Relaxed structures: P6/mmm SrAg5(0001) on Pm-3m Ni3Si(111)

3 cells of SrAg5(0001) on 4 of Ni3Si(111), with [01-10] along [10-1]; the film is strained by −0.9% and −0.9% in the plane and +0.9% along its normal. The learned potential PET-MAD placed the film on the substrate, for up to three pairs of terminations. DFT then relaxed up to 6 Å on each side of the interface, with the rest of the substrate held and the rest of the film rigid, and the same atoms of each slab alone.

The interface (45 Ag, 72 Ni, 24 Si and 9 Sr atoms), relaxed in r2SCAN+rVV10:
150
Lattice="9.7804 0 0 -4.8902 8.4701 0 0 0 38.4" pbc="T T F"
Ni 0.002 1.432 7.353
Si 2.444 1.417 7.362
Ni 4.892 1.432 7.353
Si 7.334 1.417 7.362
Ni -1.203 3.525 7.358
Ni 1.215 3.525 7.351
Ni 3.687 3.525 7.358
Ni 6.105 3.525 7.351
Ni -2.443 5.667 7.353
Si -0.001 5.652 7.362
Ni 2.447 5.667 7.353
Si 4.889 5.652 7.362
Ni -3.648 7.76 7.358
Ni -1.23 7.761 7.351
Ni 1.242 7.76 7.358
Ni 3.66 7.761 7.351
Ni 1.216 0.71 9.336
Ni 3.663 0.707 9.332
Ni 6.106 0.71 9.336
Ni 8.553 0.707 9.332
Si 0.004 2.826 9.298
Ni 2.444 2.828 9.335
Si 4.894 2.826 9.298
Ni 7.334 2.828 9.335
Ni -1.229 4.945 9.336
Ni 1.218 4.942 9.332
Ni 3.661 4.945 9.336
Ni 6.108 4.942 9.332
Si -2.441 7.061 9.298
Ni -0.001 7.063 9.335
Si 2.449 7.061 9.298
Ni 4.889 7.063 9.335
Si 0.001 0.002 11.317
Ni 2.443 -0.001 11.308
Si 4.891 0.002 11.317
Ni 7.333 -0.001 11.308
Ni -1.222 2.117 11.308
Ni 1.22 2.121 11.31
Ni 3.668 2.117 11.308
Ni 6.111 2.121 11.31
Si -2.444 4.237 11.317
Ni -0.002 4.234 11.308
Si 2.446 4.237 11.317
Ni 4.888 4.234 11.308
Ni -3.667 6.352 11.308
Ni -1.225 6.356 11.31
Ni 1.223 6.352 11.308
Ni 3.666 6.356 11.31
Ni -0.01 1.419 13.308
Si 2.436 1.417 13.258
Ni 4.894 1.419 13.29
Si 7.33 1.418 13.287
Ni -1.233 3.523 13.324
Ni 3.665 3.538 13.303
Ni 6.109 3.535 13.33
Ni 1.198 3.555 13.307
Ni -2.445 5.646 13.315
Si -0.001 5.65 13.292
Si 4.885 5.649 13.294
Ni 2.444 5.659 13.339
Ni -1.22 7.746 13.293
Ni -3.674 7.753 13.317
Ni 1.228 7.767 13.316
Ni 3.659 7.767 13.328
Ni 3.642 0.703 15.212
Ni 2.408 2.811 15.236
Ni 1.209 0.715 15.27
Ni 6.114 0.728 15.287
Ni 8.533 0.733 15.311
Si -0.014 2.828 15.343
Si 4.927 2.848 15.29
Ni 7.346 2.833 15.348
Ni -1.193 4.949 15.31
Ni 3.685 4.926 15.326
Ni 1.225 4.951 15.344
Ni 6.124 4.983 15.325
Ni 4.861 7.044 15.328
Si -2.459 7.06 15.306
Ni 0.018 7.053 15.3
Si 2.448 7.049 15.374
Ni 3.685 2.158 17.135
Si 0.003 0.014 17.17
Ni 2.475 0.04 17.224
Si 4.839 0.031 17.166
Si 2.444 4.218 17.224
Si 7.318 4.244 17.244
Ni 1.238 2.135 17.277
Ni 6.078 2.07 17.334
Ni 4.922 4.22 17.346
Ni -1.269 6.386 17.288
Ni 2.435 8.442 17.327
Ni 8.568 2.087 17.415
Ni -0.029 4.22 17.371
Ni 3.649 6.323 17.406
Ni -3.674 6.415 17.385
Ni 1.171 6.372 17.379
Ag 0.763 8.111 19.531
Ag 0.371 2.634 19.61
Ag 7.109 2.607 19.613
Ag 2.268 5.406 19.582
Ag 5.319 5.362 19.645
Ag -2.841 7.925 19.607
Sr 3.746 2.408 19.905
Sr -1.052 5.398 20.038
Sr 3.827 8.226 20.115
Ag 1.362 1.113 21.9
Ag 6.224 1.12 21.92
Ag 1.36 3.936 21.928
Ag -1.085 8.166 21.889
Ag -1.109 2.554 22.001
Ag 6.217 3.928 21.954
Ag 3.786 5.322 21.994
Ag -3.548 6.739 22.015
Ag 1.361 6.763 21.957
Ag 0.554 2.506 24.247
Ag -2.699 8.196 24.243
Ag 0.513 8.172 24.241
Sr 3.79 2.537 24.343
Ag 7.032 2.503 24.26
Ag 5.421 5.33 24.277
Ag 2.139 5.354 24.261
Sr -1.106 5.333 24.369
Sr 3.795 8.162 24.379
Ag 1.344 1.105 26.573
Ag 6.234 1.105 26.573
Ag -1.101 2.517 26.573
Ag 1.344 3.929 26.573
Ag 6.234 3.929 26.573
Ag 3.789 5.34 26.573
Ag -3.546 6.752 26.573
Ag 1.344 6.752 26.573
Ag -1.101 8.164 26.573
Ag 0.53 2.521 28.847
Ag 7.052 2.523 28.846
Ag 2.162 5.346 28.846
Ag 5.42 5.344 28.847
Ag -2.728 8.17 28.846
Ag 0.53 8.168 28.847
Sr 3.791 2.519 28.963
Sr -1.099 5.343 28.963
Sr 3.791 8.166 28.963
Ag 1.336 1.107 31.118
Ag 6.226 1.111 31.119
Ag -1.107 2.52 31.12
Ag 1.336 3.934 31.119
Ag 6.226 3.931 31.118
Ag 3.783 5.344 31.12
Ag -3.555 6.758 31.119
Ag 1.336 6.754 31.118
Ag -1.107 8.167 31.12

The strained slab of P6/mmm SrAg5(0001) alone (45 Ag and 9 Sr atoms), relaxed in r2SCAN+rVV10:
54
Lattice="9.7804 0 0 -4.8902 8.4701 0 0 0 25.6" pbc="T T F"
Ag 0.528 2.504 7.058
Ag 7.082 2.563 7.058
Ag 5.418 5.328 7.058
Ag 2.192 5.386 7.058
Ag -2.699 8.209 7.058
Ag 0.528 8.151 7.058
Sr 3.805 2.534 7.266
Sr -1.085 5.357 7.265
Sr 3.805 8.18 7.266
Ag 1.36 1.122 9.375
Ag 6.25 1.122 9.371
Ag -1.085 2.534 9.375
Ag 1.36 3.945 9.371
Ag 6.25 3.945 9.375
Ag 3.805 5.357 9.375
Ag -3.53 6.769 9.371
Ag 1.359 6.768 9.375
Ag -1.085 8.181 9.375
Ag 0.537 2.515 11.678
Sr 3.806 2.532 11.709
Ag 7.076 2.549 11.678
Ag 5.427 5.338 11.678
Sr -1.084 5.356 11.709
Ag 2.186 5.372 11.678
Ag -2.704 8.196 11.678
Ag 0.536 8.162 11.678
Sr 3.806 8.179 11.709
Ag 1.362 1.119 13.982
Ag 6.253 1.119 13.982
Ag -1.083 2.531 13.982
Ag 1.362 3.942 13.982
Ag 6.253 3.942 13.982
Ag 3.808 5.354 13.982
Ag -3.528 6.766 13.982
Ag 1.362 6.766 13.982
Ag -1.083 8.177 13.982
Ag 0.548 2.534 16.256
Ag 7.071 2.537 16.255
Ag 2.181 5.36 16.255
Ag 5.438 5.358 16.256
Ag -2.71 8.183 16.255
Ag 0.548 8.181 16.256
Sr 3.81 2.533 16.372
Sr -1.081 5.356 16.372
Sr 3.81 8.18 16.372
Ag 1.354 1.121 18.527
Ag 6.244 1.125 18.528
Ag -1.089 2.534 18.529
Ag 1.354 3.948 18.528
Ag 6.244 3.944 18.527
Ag 3.801 5.357 18.529
Ag -3.536 6.771 18.528
Ag 1.354 6.768 18.527
Ag -1.089 8.181 18.529

The interface (45 Ag, 72 Ni, 24 Si and 9 Sr atoms), relaxed in r2SCAN+rVV10:
150
Lattice="9.7804 0 0 -4.8902 8.4701 0 0 0 38.4" pbc="T T F"
Ni 0.002 1.432 7.369
Si 2.444 1.417 7.378
Ni 4.892 1.432 7.369
Si 7.334 1.417 7.378
Ni -1.203 3.525 7.374
Ni 1.215 3.525 7.368
Ni 3.687 3.525 7.374
Ni 6.105 3.525 7.368
Ni -2.443 5.667 7.369
Si -0.001 5.652 7.378
Ni 2.447 5.667 7.369
Si 4.889 5.652 7.378
Ni -3.648 7.76 7.374
Ni -1.23 7.761 7.368
Ni 1.242 7.76 7.374
Ni 3.66 7.761 7.368
Ni 3.663 0.707 9.348
Ni 8.553 0.707 9.348
Si 0.004 2.826 9.315
Si 4.894 2.826 9.315
Ni 1.218 4.942 9.348
Ni 6.108 4.942 9.348
Si -2.441 7.061 9.315
Si 2.449 7.061 9.315
Ni 1.216 0.71 9.353
Ni 6.106 0.71 9.353
Ni 2.444 2.828 9.352
Ni 7.334 2.828 9.352
Ni -1.229 4.945 9.353
Ni 3.661 4.945 9.353
Ni -0.001 7.063 9.352
Ni 4.889 7.063 9.352
Si 0.001 0.002 11.334
Ni 2.443 -0.001 11.324
Si 4.891 0.002 11.334
Ni 7.333 -0.001 11.324
Ni -1.222 2.117 11.324
Ni 1.22 2.121 11.326
Ni 3.668 2.117 11.324
Ni 6.111 2.121 11.326
Si -2.444 4.237 11.334
Ni -0.002 4.234 11.324
Si 2.446 4.237 11.334
Ni 4.888 4.234 11.324
Ni -3.667 6.352 11.324
Ni -1.225 6.356 11.326
Ni 1.223 6.352 11.324
Ni 3.666 6.356 11.326
Ni -0.006 1.419 13.33
Si 2.444 1.415 13.29
Ni 4.884 1.417 13.344
Si 7.324 1.414 13.29
Ni -1.227 3.527 13.33
Ni 1.213 3.528 13.33
Ni 3.663 3.527 13.325
Ni 6.104 3.528 13.327
Ni -2.448 5.654 13.322
Si -0.005 5.655 13.287
Ni 2.438 5.654 13.322
Si 4.884 5.652 13.28
Ni -3.671 7.768 13.322
Ni -1.231 7.771 13.34
Ni 1.218 7.769 13.339
Ni 3.657 7.768 13.324
Ni 1.239 0.718 15.301
Ni 3.657 0.712 15.339
Ni 6.113 0.712 15.337
Ni 8.532 0.718 15.302
Ni 2.444 2.809 15.31
Ni 7.324 2.808 15.312
Ni -1.212 4.954 15.295
Ni 1.202 4.953 15.294
Ni 3.681 4.951 15.289
Ni 6.09 4.952 15.292
Si -2.449 7.055 15.342
Ni -0.007 7.054 15.324
Si 2.438 7.056 15.35
Ni 4.885 7.052 15.294
Si -0.005 2.818 15.354
Si 4.886 2.819 15.362
Si -0.011 0.033 17.122
Si 2.442 4.262 17.123
Si 7.319 4.26 17.123
Si 4.88 0.003 17.265
Ni -0.013 4.21 17.323
Ni 4.877 4.23 17.335
Ni 1.207 6.348 17.334
Ni -1.238 6.351 17.332
Ni 3.664 6.352 17.319
Ni 6.085 6.351 17.318
Ni -2.463 8.446 17.338
Ni 2.438 8.447 17.345
Ni 1.2 2.126 17.353
Ni 3.647 2.119 17.358
Ni 6.102 2.119 17.361
Ni 8.549 2.124 17.358
Ag 2.411 1.249 19.625
Ag 7.303 1.249 19.636
Ag 4.86 2.693 19.624
Ag 2.36 4.04 19.562
Ag 7.35 4.04 19.563
Ag -0.034 5.528 19.621
Ag -2.455 6.907 19.61
Ag 2.397 6.905 19.608
Ag 4.857 8.241 19.559
Sr -0.034 2.654 21.527
Sr 4.855 5.467 21.518
Sr -0.031 8.31 21.653
Ag 3.214 2.69 21.898
Ag 6.495 2.685 21.903
Ag 1.621 5.449 21.893
Ag -1.69 5.464 21.895
Ag -3.336 8.286 21.895
Ag 3.276 8.294 21.896
Ag 2.412 1.24 24.163
Ag 7.305 1.245 24.166
Ag 4.856 2.652 24.168
Ag 2.4 4.062 24.192
Ag 7.306 4.066 24.193
Ag -0.035 5.483 24.164
Ag -2.475 6.891 24.168
Ag 2.407 6.892 24.165
Ag 4.857 8.303 24.196
Sr -0.035 2.655 26.473
Ag 3.225 2.655 26.473
Ag 6.486 2.655 26.473
Ag -1.665 5.478 26.473
Ag 1.595 5.478 26.473
Sr 4.855 5.478 26.473
Ag -3.295 8.302 26.473
Sr -0.035 8.302 26.473
Ag 3.225 8.302 26.473
Ag 2.409 1.242 28.771
Ag 7.298 1.242 28.773
Ag 4.855 2.657 28.774
Ag 2.408 4.065 28.773
Ag 7.299 4.066 28.771
Ag -0.036 5.48 28.774
Ag -2.482 6.888 28.773
Ag 2.409 6.889 28.771
Ag 4.855 8.304 28.774
Sr -0.037 2.659 30.855
Sr 4.853 5.482 30.855
Sr -0.037 8.306 30.855
Ag 3.22 2.661 31.098
Ag 6.482 2.659 31.1
Ag -1.671 5.484 31.098
Ag 1.592 5.482 31.1
Ag -3.298 8.305 31.1
Ag 3.22 8.307 31.098

The strained slab of P6/mmm SrAg5(0001) alone (45 Ag and 9 Sr atoms), relaxed in r2SCAN+rVV10:
54
Lattice="9.7804 0 0 -4.8902 8.4701 0 0 0 25.6" pbc="T T F"
Ag 2.403 1.241 7.069
Ag 7.294 1.24 7.056
Ag 4.849 2.652 7.056
Ag 2.404 4.064 7.056
Ag 7.293 4.064 7.069
Ag -0.042 5.475 7.056
Ag -2.487 6.887 7.056
Ag 2.403 6.887 7.069
Ag 4.848 8.299 7.056
Sr -0.042 2.652 9.126
Sr 4.848 5.475 9.127
Sr -0.042 8.299 9.126
Ag 6.468 2.633 9.323
Ag 3.23 2.671 9.323
Ag -1.66 5.494 9.323
Ag 1.578 5.456 9.323
Ag -3.312 8.28 9.323
Ag 3.23 8.318 9.323
Ag 2.405 1.24 11.599
Ag 7.294 1.24 11.607
Ag 4.85 2.652 11.607
Ag 2.404 4.063 11.607
Ag 7.295 4.064 11.599
Ag -0.04 5.475 11.607
Ag -2.486 6.887 11.607
Ag 2.405 6.887 11.599
Ag 4.85 8.299 11.607
Sr -0.039 2.651 13.904
Ag 3.221 2.651 13.904
Ag 6.481 2.651 13.904
Ag -1.669 5.474 13.904
Ag 1.591 5.474 13.904
Sr 4.851 5.474 13.904
Ag -3.299 8.298 13.904
Sr -0.039 8.298 13.904
Ag 3.221 8.298 13.904
Ag 2.405 1.238 16.202
Ag 7.294 1.238 16.204
Ag 4.85 2.653 16.205
Ag 2.404 4.061 16.204
Ag 7.295 4.062 16.202
Ag -0.04 5.476 16.205
Ag -2.486 6.884 16.204
Ag 2.404 6.885 16.202
Ag 4.85 8.3 16.205
Sr -0.041 2.655 18.287
Sr 4.849 5.479 18.287
Sr -0.041 8.302 18.287
Ag 3.215 2.656 18.53
Ag 6.478 2.655 18.532
Ag -1.675 5.48 18.53
Ag 1.588 5.478 18.532
Ag -3.303 8.301 18.532
Ag 3.215 8.303 18.53
